Relaxed structures: P4/nmm LiOH(001) on I4/mmm Ca4Bi2O(001)

2 cells of LiOH(001) on 1 of Ca4Bi2O(001), with [1-10] along [010]; the film is strained by −4.7% and −4.7% in the plane and +4.0% along its normal. The learned potential PET-MAD placed the film on the substrate, for up to three pairs of terminations. DFT then relaxed up to 6 Å on each side of the interface, with the rest of the substrate held and the rest of the film rigid, and the same atoms of each slab alone.

The interface (6 Bi, 12 Ca, 20 H, 20 Li and 23 O atoms), relaxed in r2SCAN+rVV10:
81
Lattice="4.7218 0 0 0 4.7218 0 0 0 57.6" pbc="T T F"
Ca 4.719 0 6.805
Bi 2.355 2.361 6.949
Ca 0 2.36 9.332
Ca 2.358 4.721 9.33
O 4.721 4.72 9.267
Bi 2.361 2.361 11.649
Ca 0 0 12.021
Ca 2.361 2.361 14.879
Bi 0 0 15.25
Ca 2.361 0 17.566
Ca 0 2.361 17.566
O 2.361 2.361 17.566
Bi 0 0 19.883
Ca 2.361 2.361 20.254
Ca 0 0 23.112
Bi 2.361 2.361 23.483
O 0.002 4.72 25.622
Ca 0.002 2.359 25.753
Ca 2.363 4.72 25.753
Bi 2.365 2.358 28.074
Ca 0.007 4.716 28.842
H 1.517 1.486 30.2
H 3.241 3.204 30.2
O 1.121 1.088 31.012
O 3.638 3.602 31.012
Li 0.019 2.345 31.922
Li 2.38 4.705 31.919
Li 2.38 2.345 31.989
Li 0.02 4.705 32.018
O 3.552 1.172 32.861
O 1.209 3.517 32.862
H 3.52 1.197 33.82
H 1.239 3.49 33.821
H 1.189 1.147 34.395
H 3.59 3.54 34.395
O 1.211 1.165 35.354
O 3.572 3.526 35.354
Li 0.029 2.345 36.261
Li 2.391 2.345 36.263
Li 0.03 4.706 36.263
Li 2.39 4.705 36.261
O 3.571 1.164 37.17
O 1.21 3.525 37.17
H 3.571 1.167 38.134
H 1.21 3.528 38.134
H 1.212 1.166 38.641
H 3.573 3.527 38.641
O 1.211 1.165 39.604
O 3.572 3.526 39.604
Li 0.029 2.345 40.511
Li 2.391 2.345 40.513
Li 0.03 4.706 40.513
Li 2.39 4.705 40.511
O 3.571 1.164 41.421
O 1.21 3.525 41.421
H 3.571 1.167 42.384
H 1.21 3.528 42.384
H 1.212 1.166 42.891
H 3.573 3.527 42.891
O 1.211 1.165 43.854
O 3.572 3.526 43.854
Li 0.029 2.345 44.761
Li 2.391 2.345 44.763
Li 0.03 4.706 44.763
Li 2.39 4.705 44.761
O 3.571 1.164 45.671
O 1.21 3.525 45.671
H 3.565 1.164 46.63
H 1.204 3.525 46.63
H 1.202 1.164 47.134
H 3.563 3.525 47.134
O 1.214 1.169 48.093
O 3.575 3.53 48.093
Li 0.03 2.348 49
Li 2.393 2.349 49.002
Li 0.032 4.71 49.002
Li 2.391 4.709 49
O 3.573 1.167 49.904
O 1.212 3.528 49.904
H 3.572 1.162 50.858
H 1.211 3.523 50.858

The strained slab of P4/nmm LiOH(001) alone (20 H, 20 Li and 20 O atoms), relaxed in r2SCAN+rVV10:
60
Lattice="4.7218 0 0 0 4.7218 0 0 0 34.56" pbc="T T F"
H 1.215 1.155 6.932
H 3.576 3.516 6.932
O 1.215 1.158 7.886
O 3.575 3.519 7.886
Li 0.034 2.339 8.788
Li 2.394 2.34 8.79
Li 0.034 4.701 8.79
Li 2.395 4.7 8.788
O 3.576 1.159 9.697
O 1.215 3.52 9.697
H 3.567 1.157 10.656
H 1.206 3.518 10.656
H 1.212 1.162 11.165
H 3.573 3.523 11.165
O 1.216 1.161 12.124
O 3.577 3.522 12.124
Li 0.035 2.341 13.031
Li 2.396 2.342 13.033
Li 0.035 4.703 13.033
Li 2.396 4.702 13.031
O 3.576 1.161 13.94
O 1.215 3.522 13.94
H 3.577 1.164 14.904
H 1.216 3.525 14.904
H 1.217 1.162 15.411
H 3.578 3.523 15.411
O 1.216 1.161 16.374
O 3.577 3.522 16.374
Li 0.035 2.341 17.281
Li 2.396 2.342 17.283
Li 0.035 4.703 17.283
Li 2.396 4.702 17.281
O 3.576 1.161 18.191
O 1.215 3.522 18.191
H 3.577 1.164 19.154
H 1.216 3.525 19.154
H 1.217 1.162 19.661
H 3.578 3.523 19.661
O 1.216 1.161 20.624
O 3.577 3.522 20.624
Li 0.035 2.341 21.531
Li 2.396 2.342 21.533
Li 0.035 4.703 21.533
Li 2.396 4.702 21.531
O 3.576 1.161 22.441
O 1.215 3.522 22.441
H 3.571 1.16 23.4
H 1.21 3.521 23.4
H 1.208 1.16 23.904
H 3.569 3.521 23.904
O 1.22 1.165 24.863
O 3.581 3.526 24.863
Li 0.035 2.344 25.77
Li 2.398 2.346 25.772
Li 0.037 4.707 25.772
Li 2.396 4.705 25.77
O 3.578 1.164 26.674
O 1.218 3.525 26.674
H 3.578 1.158 27.628
H 1.217 3.519 27.628
